Relaxed structures from a DFT study of interstitial H at the 30° Shockley partial in Si (Fd-3m)

They can include metastable forms and reference structures, such as a clean host or a free molecule. Learned potentials proposed many of the starting structures, and made any amorphous part.

The defect in the dipole's cell (HSi576, charge -1), relaxed in r2SCAN:
577
Lattice="20.5541 -18.8822 0.9265 19.5229 18.8822 -0.7957 0 0 15.3992" pbc="T T T"
Si 11.991 9.034 -0.32
Si 27.567 9.821 -0.265
Si 16.499 5.889 -0.152
Si 25.383 6.668 -0.172
Si 25.361 9.017 -0.182
Si 14.231 9.818 -0.206
Si 14.255 12.187 -0.189
Si 16.55 3.532 -0.085
Si 23.226 3.527 -0.067
Si 23.173 5.88 -0.122
Si 18.725 6.667 -0.123
Si 18.706 9.024 -0.139
Si 20.93 9.805 -0.134
Si 20.939 12.162 -0.107
Si 23.159 12.948 -0.132
Si 16.501 12.954 -0.118
Si 23.195 15.304 -0.067
Si 21.018 2.74 -0.044
Si 16.56 15.313 -0.047
Si 18.804 16.106 -0.019
Si 12.379 -0.412 0.14
Si 18.915 -0.398 0.082
Si 14.55 0.389 0.068
Si 21.121 0.386 0.062
Si 12.421 -2.78 0.266
Si 25.747 -2.748 0.259
Si 28.086 -6.658 0.404
Si 10.287 -6.038 0.435
Si 10.283 -3.729 0.436
Si 30.324 -3.438 0.448
Si 30.322 -5.83 0.504
Si 8.046 -6.729 0.555
Si 5.878 -2.773 0.67
Si 32.598 -2.701 0.819
Si 5.957 -0.392 0.845
Si 3.796 0.41 0.935
Si 39.568 -0.409 1.067
Si 37.381 0.394 1.117
Si 4.065 2.765 1.16
Si 6.332 3.531 1.242
Si 32.853 -0.359 1.264
Si 6.376 5.896 1.318
Si 33.117 3.595 1.424
Si 33.131 5.936 1.476
Si 8.625 6.65 1.518
Si 28.686 6.744 1.635
Si 28.679 9.074 1.645
Si 10.875 9.845 1.578
Si 9.187 -0.625 1.716
Si 10.949 2.695 1.68
Si 30.902 2.881 1.651
Si 13.135 5.881 1.679
Si 26.498 5.899 1.748
Si 15.356 9.032 1.732
Si 13.173 3.518 1.762
Si 26.544 3.544 1.8
Si 19.842 5.881 1.812
Si 15.366 6.67 1.757
Si 22.059 6.663 1.804
Si 22.036 9.016 1.789
Si 17.59 9.809 1.782
Si 24.253 9.798 1.753
Si 24.252 12.147 1.776
Si 17.607 12.168 1.809
Si 19.838 12.952 1.828
Si 17.678 2.744 1.864
Si 24.344 2.747 1.863
Si 19.896 3.526 1.871
Si 19.89 15.309 1.898
Si 22.116 16.105 1.882
Si 15.596 -0.4 2.041
Si 22.251 -0.401 1.993
Si 28.835 -0.374 1.956
Si 11.246 0.368 2.037
Si 17.801 0.391 2.004
Si 24.446 0.392 1.97
Si 17.966 -16.118 2.092
Si 20.19 -15.321 2.076
Si 20.238 -12.964 2.149
Si 20.174 -3.537 2.115
Si 15.724 -2.754 2.129
Si 22.39 -2.754 2.122
Si 15.818 -12.162 2.203
Si 22.468 -12.179 2.167
Si 15.819 -9.813 2.229
Si 22.485 -9.819 2.196
Si 18.034 -9.029 2.192
Si 24.717 -9.039 2.244
Si 18.012 -6.676 2.18
Si 24.707 -6.677 2.223
Si 13.569 -5.906 2.243
Si 20.228 -5.892 2.171
Si 13.526 -3.553 2.192
Si 26.899 -3.524 2.222
Si 26.938 -5.887 2.302
Si 9.169 -2.885 2.327
Si 29.124 -2.701 2.306
Si 30.906 0.616 2.259
Si 29.2 -9.849 2.402
Si 11.385 -9.064 2.351
Si 11.374 -6.727 2.372
Si 31.45 -6.654 2.462
Si 6.941 -5.956 2.499
Si 6.96 -3.617 2.545
Si 33.7 -5.898 2.655
Si 33.743 -3.533 2.725
Si 7.257 0.365 2.697
Si 36.016 -2.773 2.811
Si 2.734 -0.408 2.855
Si 0.55 0.398 2.904
Si 36.309 -0.42 3.033
Si 34.144 0.375 3.114
Si 7.477 2.706 3.15
Si 34.2 2.757 3.302
Si 32.027 6.711 3.422
Si 9.747 3.434 3.536
Si 9.752 5.826 3.477
Si 11.992 9.032 3.531
Si 29.798 3.715 3.551
Si 29.785 6.025 3.553
Si 11.987 6.651 3.577
Si 14.231 9.815 3.646
Si 27.574 9.824 3.594
Si 14.317 2.737 3.729
Si 27.657 2.769 3.723
Si 16.493 5.886 3.7
Si 23.178 5.883 3.729
Si 18.72 6.666 3.729
Si 25.389 6.674 3.681
Si 18.705 9.024 3.712
Si 25.365 9.025 3.67
Si 20.93 9.807 3.717
Si 14.253 12.183 3.667
Si 20.944 12.164 3.744
Si 23.167 12.95 3.718
Si 16.497 12.954 3.736
Si 21.023 2.742 3.806
Si 16.542 3.528 3.768
Si 23.231 3.53 3.785
Si 16.551 15.312 3.811
Si 23.215 15.308 3.781
Si 18.792 16.105 3.836
Si 18.945 -0.396 3.925
Si 25.529 -0.395 3.924
Si 14.439 0.387 3.95
Si 21.145 0.389 3.911
Si 27.707 0.401 3.858
Si 21.28 -16.115 3.993
Si 16.883 -15.319 4.041
Si 23.52 -15.32 4.019
Si 19.052 -2.75 4.029
Si 12.226 -0.428 4.047
Si 16.915 -12.962 4.109
Si 23.576 -12.961 4.094
Si 19.135 -12.174 4.083
Si 19.143 -9.817 4.114
Si 21.367 -9.033 4.118
Si 21.349 -6.677 4.104
Si 16.9 -5.893 4.106
Si 23.574 -5.896 4.133
Si 16.845 -3.541 4.054
Si 23.524 -3.54 4.069
Si 12.414 -2.774 4.123
Si 25.744 -2.744 4.111
Si 25.818 -12.186 4.16
Si 12.506 -9.839 4.244
Si 25.843 -9.818 4.183
Si 14.711 -9.031 4.164
Si 14.69 -6.682 4.156
Si 28.083 -9.036 4.299
Si 28.092 -6.656 4.253
Si 10.243 -5.914 4.294
Si 30.331 -5.835 4.349
Si 10.224 -3.553 4.3
Si 30.345 -3.447 4.29
Si 8.04 -6.716 4.412
Si 5.919 -2.793 4.514
Si 32.634 -2.73 4.649
Si 6.135 -0.431 4.638
Si 3.928 0.391 4.747
Si 30.944 0.615 4.715
Si 39.521 -0.409 4.944
Si 33.003 -0.4 5.001
Si 37.339 0.393 5.005
Si 4.083 2.756 5.002
Si 6.345 3.52 5.076
Si 6.384 5.889 5.16
Si 33.136 3.607 5.25
Si 33.138 5.945 5.323
Si 30.934 2.866 5.381
Si 8.63 6.648 5.363
Si 10.874 9.846 5.428
Si 10.921 2.681 5.545
Si 13.125 5.871 5.534
Si 28.695 6.726 5.514
Si 28.684 9.061 5.507
Si 13.157 3.503 5.617
Si 26.5 5.896 5.6
Si 15.36 6.664 5.609
Si 15.353 9.027 5.584
Si 22.035 9.016 5.639
Si 17.588 9.807 5.633
Si 24.251 9.796 5.605
Si 24.248 12.145 5.632
Si 29 -0.349 5.71
Si 17.682 2.746 5.711
Si 24.347 2.744 5.716
Si 19.898 3.527 5.72
Si 26.547 3.542 5.65
Si 19.843 5.882 5.661
Si 22.06 6.663 5.653
Si 17.608 12.167 5.66
Si 19.839 12.952 5.676
Si 19.892 15.311 5.744
Si 22.122 16.107 5.724
Si 15.628 -0.401 5.849
Si 17.823 0.393 5.83
Si 24.444 0.39 5.844
Si 20.185 -15.319 5.932
Si 22.247 -0.401 5.858
Si 17.96 -16.118 5.95
Si 20.236 -12.961 6.002
Si 15.824 -12.158 6.049
Si 22.465 -12.173 6.019
Si 22.486 -9.813 6.047
Si 18.036 -9.027 6.044
Si 18.012 -6.674 6.034
Si 20.228 -5.891 6.023
Si 13.532 -3.557 6.042
Si 20.173 -3.536 5.966
Si 15.728 -2.755 5.971
Si 22.388 -2.754 5.974
Si 11.09 0.349 5.988
Si 15.821 -9.809 6.079
Si 24.72 -9.031 6.095
Si 24.716 -6.667 6.072
Si 13.574 -5.91 6.086
Si 26.95 -5.873 6.148
Si 26.921 -3.504 6.067
Si 29.159 -2.684 6.141
Si 11.386 -9.069 6.173
Si 11.377 -6.733 6.172
Si 29.201 -9.85 6.251
Si 31.446 -6.653 6.316
Si 9.143 -2.874 6.307
Si 6.934 -5.958 6.361
Si 6.942 -3.621 6.428
Si 33.694 -5.898 6.51
Si 33.735 -3.534 6.59
Si 36 -2.767 6.668
Si 2.778 -0.405 6.659
Si 0.584 0.396 6.725
Si 7.094 0.394 6.651
Si 36.199 -0.405 6.904
Si 9.143 -0.622 6.963
Si 34.01 0.411 6.978
Si 7.448 2.725 7.021
Si 34.168 2.773 7.155
Si 9.745 5.832 7.331
Si 32.025 6.715 7.269
Si 9.732 3.444 7.393
Si 29.864 3.549 7.387
Si 29.826 5.904 7.388
Si 11.983 6.654 7.429
Si 11.99 9.034 7.382
Si 27.569 9.817 7.443
Si 16.498 5.89 7.55
Si 25.386 6.666 7.531
Si 25.362 9.015 7.519
Si 14.23 9.816 7.497
Si 14.253 12.184 7.518
Si 14.329 2.737 7.576
Si 27.675 2.758 7.561
Si 16.549 3.533 7.617
Si 23.229 3.527 7.633
Si 23.174 5.88 7.579
Si 18.724 6.668 7.579
Si 18.705 9.024 7.563
Si 20.929 9.806 7.568
Si 20.937 12.163 7.595
Si 23.157 12.948 7.57
Si 16.497 12.958 7.585
Si 23.193 15.305 7.635
Si 25.646 -0.389 7.737
Si 27.867 0.41 7.659
Si 21.02 2.739 7.656
Si 16.552 15.318 7.66
Si 18.796 16.108 7.683
Si 21.286 -16.117 7.839
Si 12.378 -0.412 7.841
Si 18.916 -0.398 7.784
Si 14.549 0.389 7.769
Si 21.122 0.385 7.766
Si 16.864 -15.321 7.893
Si 23.527 -15.324 7.861
Si 23.579 -12.964 7.939
Si 19.13 -12.175 7.935
Si 16.839 -3.538 7.905
Si 23.534 -3.532 7.913
Si 19.047 -2.751 7.88
Si 16.909 -12.963 7.961
Si 25.822 -12.192 8.005
Si 19.144 -9.818 7.964
Si 25.844 -9.822 8.03
Si 14.705 -9.036 8.015
Si 21.368 -9.032 7.969
Si 14.681 -6.686 8.009
Si 21.354 -6.674 7.953
Si 16.891 -5.893 7.957
Si 23.58 -5.89 7.981
Si 12.421 -2.78 7.967
Si 25.758 -2.739 7.954
Si 12.491 -9.823 8.093
Si 28.082 -9.037 8.147
Si 28.09 -6.656 8.102
Si 10.287 -6.038 8.136
Si 10.283 -3.73 8.137
Si 30.336 -3.437 8.145
Si 30.324 -5.828 8.202
Si 8.048 -6.732 8.259
Si 5.876 -2.771 8.372
Si 32.609 -2.711 8.505
Si 5.955 -0.391 8.548
Si 3.792 0.41 8.639
Si 39.54 -0.406 8.771
Si 37.343 0.391 8.829
Si 32.834 -0.365 8.852
Si 4.063 2.765 8.861
Si 6.331 3.531 8.942
Si 6.376 5.896 9.018
Si 33.103 3.599 9.114
Si 33.129 5.935 9.171
Si 8.624 6.651 9.217
Si 30.923 2.794 9.325
Si 28.709 6.699 9.324
Si 28.69 9.041 9.339
Si 10.873 9.849 9.279
Si 9.187 -0.625 9.418
Si 10.949 2.695 9.38
Si 13.134 5.882 9.38
Si 26.509 5.887 9.443
Si 15.354 9.034 9.436
Si 13.172 3.518 9.462
Si 26.556 3.533 9.492
Si 19.842 5.88 9.512
Si 15.365 6.671 9.459
Si 22.06 6.662 9.504
Si 22.037 9.015 9.489
Si 17.588 9.811 9.483
Si 24.254 9.796 9.453
Si 24.253 12.146 9.476
Si 17.604 12.171 9.511
Si 19.835 12.954 9.529
Si 28.929 -0.351 9.642
Si 24.487 0.386 9.648
Si 17.679 2.744 9.564
Si 24.355 2.741 9.556
Si 19.897 3.525 9.57
Si 19.885 15.311 9.599
Si 22.111 16.106 9.583
Si 15.596 -0.401 9.742
Si 22.28 -0.401 9.682
Si 11.246 0.368 9.738
Si 17.801 0.391 9.705
Si 17.955 -16.12 9.795
Si 20.182 -15.323 9.777
Si 20.235 -12.965 9.85
Si 20.178 -3.536 9.813
Si 15.724 -2.755 9.829
Si 22.395 -2.754 9.818
Si 15.816 -12.164 9.901
Si 22.465 -12.179 9.867
Si 15.819 -9.815 9.928
Si 22.485 -9.819 9.896
Si 18.034 -9.029 9.891
Si 24.717 -9.038 9.943
Si 18.014 -6.676 9.879
Si 24.71 -6.675 9.921
Si 13.569 -5.909 9.943
Si 20.23 -5.891 9.869
Si 13.526 -3.555 9.893
Si 26.91 -3.516 9.914
Si 11.386 -9.071 10.05
Si 26.941 -5.881 9.998
Si 9.169 -2.885 10.028
Si 29.131 -2.686 9.996
Si 31.021 0.57 9.959
Si 29.199 -9.848 10.102
Si 11.374 -6.733 10.072
Si 31.445 -6.65 10.164
Si 6.941 -5.957 10.201
Si 6.96 -3.618 10.246
Si 33.693 -5.89 10.359
Si 33.732 -3.523 10.429
Si 7.258 0.366 10.397
Si 36.002 -2.76 10.517
Si 2.721 -0.407 10.556
Si 0.532 0.398 10.606
Si 36.236 -0.401 10.748
Si 34.037 0.391 10.771
Si 7.477 2.707 10.85
Si 34.165 2.76 10.999
Si 32.024 6.699 11.121
Si 9.747 3.435 11.236
Si 29.81 3.645 11.22
Si 9.752 5.828 11.177
Si 11.99 9.035 11.231
Si 29.796 5.969 11.253
Si 11.986 6.654 11.277
Si 14.228 9.822 11.348
Si 27.581 9.809 11.285
Si 14.317 2.737 11.428
Si 27.656 2.757 11.422
Si 16.493 5.885 11.4
Si 23.183 5.879 11.425
Si 18.72 6.665 11.428
Si 25.395 6.668 11.375
Si 18.705 9.023 11.41
Si 25.368 9.019 11.366
Si 20.93 9.807 11.416
Si 14.247 12.192 11.37
Si 20.944 12.164 11.442
Si 23.167 12.95 11.416
Si 16.492 12.959 11.436
Si 27.745 0.397 11.522
Si 21.028 2.74 11.503
Si 16.543 3.527 11.467
Si 23.238 3.525 11.478
Si 16.544 15.319 11.51
Si 23.215 15.308 11.478
Si 18.786 16.108 11.536
Si 18.955 -0.397 11.62
Si 25.561 -0.397 11.613
Si 14.439 0.386 11.649
Si 21.159 0.387 11.6
Si 21.273 -16.116 11.694
Si 16.859 -15.327 11.743
Si 23.515 -15.321 11.72
Si 19.054 -2.751 11.727
Si 12.226 -0.429 11.747
Si 16.907 -12.969 11.81
Si 23.573 -12.962 11.794
Si 19.127 -12.178 11.783
Si 19.141 -9.82 11.813
Si 21.364 -9.036 11.817
Si 21.348 -6.678 11.803
Si 16.899 -5.895 11.805
Si 23.574 -5.898 11.831
Si 16.847 -3.542 11.753
Si 23.526 -3.54 11.765
Si 12.414 -2.776 11.823
Si 25.747 -2.747 11.804
Si 25.815 -12.187 11.86
Si 12.504 -9.849 11.944
Si 25.841 -9.819 11.882
Si 14.708 -9.037 11.864
Si 14.69 -6.687 11.856
Si 28.081 -9.036 11.998
Si 28.088 -6.657 11.951
Si 10.244 -5.918 11.993
Si 10.225 -3.557 11.999
Si 30.327 -3.44 11.985
Si 8.044 -6.727 12.107
Si 30.322 -5.829 12.05
Si 5.918 -2.792 12.213
Si 32.598 -2.712 12.345
Si 6.134 -0.43 12.335
Si 3.927 0.392 12.442
Si 39.498 -0.406 12.646
Si 32.887 -0.371 12.679
Si 37.307 0.394 12.706
Si 4.083 2.756 12.7
Si 6.345 3.521 12.775
Si 6.384 5.89 12.859
Si 33.122 3.602 12.963
Si 33.134 5.94 13.027
Si 30.902 2.909 13.127
Si 8.63 6.65 13.062
Si 10.873 9.851 13.128
Si 10.922 2.681 13.244
Si 13.126 5.871 13.233
Si 28.699 6.714 13.202
Si 28.686 9.051 13.201
Si 13.158 3.503 13.316
Si 26.544 3.54 13.346
Si 26.501 5.893 13.299
Si 15.36 6.664 13.308
Si 22.062 6.661 13.348
Si 15.353 9.028 13.282
Si 22.037 9.014 13.336
Si 17.588 9.807 13.331
Si 24.253 9.795 13.301
Si 24.249 12.143 13.329
Si 30.942 0.618 13.449
Si 17.684 2.745 13.409
Si 24.346 2.742 13.415
Si 19.901 3.526 13.416
Si 19.845 5.881 13.359
Si 17.609 12.167 13.355
Si 19.84 12.952 13.374
Si 19.894 15.31 13.44
Si 22.123 16.107 13.422
Si 15.631 -0.401 13.547
Si 28.854 -0.383 13.463
Si 17.827 0.392 13.525
Si 24.451 0.388 13.53
Si 17.947 -16.12 13.65
Si 20.175 -15.321 13.631
Si 22.252 -0.402 13.553
Si 20.231 -12.964 13.701
Si 22.46 -12.176 13.719
Si 22.482 -9.818 13.746
Si 18.034 -9.028 13.743
Si 18.011 -6.675 13.733
Si 20.228 -5.892 13.722
Si 13.532 -3.559 13.74
Si 20.174 -3.537 13.665
Si 15.729 -2.756 13.67
Si 22.39 -2.755 13.671
Si 11.09 0.349 13.686
Si 15.82 -12.16 13.751
Si 15.819 -9.811 13.78
Si 24.715 -9.038 13.795
Si 24.706 -6.677 13.772
Si 13.574 -5.911 13.784
Si 26.938 -5.888 13.849
Si 26.901 -3.525 13.767
Si 29.128 -2.706 13.845
Si 29.201 -9.848 13.95
Si 11.386 -9.074 13.873
Si 11.377 -6.737 13.872
Si 31.444 -6.647 14.014
Si 9.143 -2.875 14.005
Si 6.935 -5.96 14.054
Si 6.943 -3.623 14.124
Si 33.688 -5.877 14.212
Si 33.722 -3.503 14.284
Si 7.095 0.395 14.348
Si 35.997 -2.763 14.371
Si 2.781 -0.405 14.353
Si 0.588 0.397 14.414
Si 36.194 -0.404 14.625
Si 9.144 -0.622 14.659
Si 33.992 0.383 14.699
Si 7.449 2.725 14.719
H 31.183 0.609 14.945
Si 34.159 2.754 14.86
Si 9.745 5.833 15.03
Si 32.023 6.716 14.975
Si 9.732 3.444 15.091
Si 29.827 3.612 15.111
Si 29.807 5.951 15.116
Si 11.983 6.654 15.127
Si 14.33 2.737 15.274
Si 27.655 2.766 15.272
Si 27.77 0.409 15.387
Si 21.287 -16.116 15.535
Si 25.579 -0.396 15.468
Si 16.855 -15.325 15.597
Si 23.527 -15.324 15.559
Si 23.579 -12.964 15.637
Si 19.127 -12.178 15.635
Si 16.839 -3.538 15.605
Si 23.524 -3.539 15.617
Si 19.047 -2.751 15.579
Si 16.905 -12.967 15.661
Si 25.822 -12.193 15.704
Si 19.141 -9.821 15.663
Si 25.843 -9.823 15.73
Si 14.705 -9.034 15.715
Si 21.365 -9.035 15.669
Si 14.681 -6.684 15.708
Si 21.35 -6.678 15.653
Si 16.891 -5.892 15.657
Si 23.575 -5.897 15.682
Si 12.492 -9.821 15.796
Si 28.082 -9.038 15.848
